Relaxed structures from a DFT study of the gas-phase oxidative addition RhCp(CO) + HCl → RhHCpCl(CO)

They can include metastable forms and fragments. Learned potentials proposed many of the starting structures.

A free molecule (6 C, 1 Cl, 6 H, 1 O and 1 Rh atoms, singlet), relaxed in ωB97X-D3(BJ):
15
pbc="F F F"
Rh 0.584 0.57 -0.318
C 0.202 -0.818 1.367
H 0.986 -1.06 2.084
C -0.699 0.277 1.446
H -0.754 1.014 2.246
C -1.578 0.212 0.297
H -2.364 0.931 0.067
C -1.19 -0.876 -0.498
H -1.639 -1.179 -1.443
C -0.036 -1.489 0.128
H 0.489 -2.375 -0.228
C 1.52 0.518 -1.94
O 2.101 0.508 -2.916
Cl 0.398 2.876 -0.53
H 1.979 0.891 0.237

The reactants' complex (6 C, 1 Cl, 6 H, 1 O and 1 Rh atoms, singlet), relaxed in ωB97X-D3(BJ):
15
pbc="F F F"
Rh -0.438 0.557 -0.42
C -0.133 -1.69 -0.221
H -0.684 -2.422 -0.809
C 1.122 -1.139 -0.521
H 1.732 -1.364 -1.397
C 1.494 -0.229 0.547
H 2.43 0.327 0.598
C 0.479 -0.23 1.519
H 0.471 0.318 2.46
C -0.595 -1.039 0.989
H -1.525 -1.271 1.509
C -2.157 1.203 -0.457
O -3.234 1.608 -0.481
Cl 0.348 2.181 -2.02
H 0.69 3.189 -1.297
